ZrSnTe4 (Imm2)

ZrSnTe4 was modelled from ZrSnSe4 (Imm2; itself a constructed crystal) by replacing Se by Te.

The geometry is from r2SCAN+rVV10 (VASP, 450 eV cutoff) under symmetry constraints. Values from rev-vdW-DF2 (VASP) and optPBE-vdW (VASP) follow a separate relaxation.

Computing times, on virtual CPUs of a shared Intel Xeon server
Method | k-points | One run
r2SCAN+rVV10 (VASP) | 9×9×9 | 5.2 min on 6 CPUs
rev-vdW-DF2 (VASP) | 9×9×9 | 2.9 min on 4 CPUs
optPBE-vdW (VASP) | 9×9×9 | 4.6 min on 2 CPUs
r2SCAN (VASP) | 9×9×9 | 7.1 min on 2 CPUs
HSE06 (VASP) | 5×5×5 | 20 min on 16 CPUs
HSE12s (VASP) | 5×5×5 | 23 min on 16 CPUs
One run is the wall time to compute the 6-atom cell from scratch, at fixed geometry with those k-points, plus any analysis of its bands, orbitals and charges, which differs between methods.

optPBE-vdW is a nonlocal van der Waals functional whose exchange was fitted to molecular dimers. The density of states is a broadened average over interpolated bands, and can be 20% or more from the value at the Fermi level itself.

data_ZrSnTe4
_symmetry_space_group_name_H-M 'Imm2'
_symmetry_Int_Tables_number 44
_cell_length_a 4.036
_cell_length_b 6.035
_cell_length_c 14.998
_cell_angle_alpha 90
_cell_angle_beta 90
_cell_angle_gamma 90
loop_
_atom_site_label
_atom_site_fract_x
_atom_site_fract_y
_atom_site_fract_z
Te1 0.5 0 0.137
Te2 0 0.5 0.0581
Te3 0 0.2578 0.3798
Zr1 0 0 0.9927
Sn1 0 0 0.6969

Property | Method and value
Formation energy (eV/atom) | r2SCAN+rVV10 gives −0.611, rev-vdW-DF2 gives −0.548, optPBE-vdW gives −0.539
Volume per atom (Å³) | r2SCAN+rVV10 gives 30.44, rev-vdW-DF2 gives 30.05, optPBE-vdW gives 31.89
Density of states at E_F (states/eV per atom) | r2SCAN+rVV10 gives 0.30, rev-vdW-DF2 gives 0.35, optPBE-vdW gives 0.35

It has no band gap in r2SCAN+rVV10, and the states at the Fermi level are mainly Te p.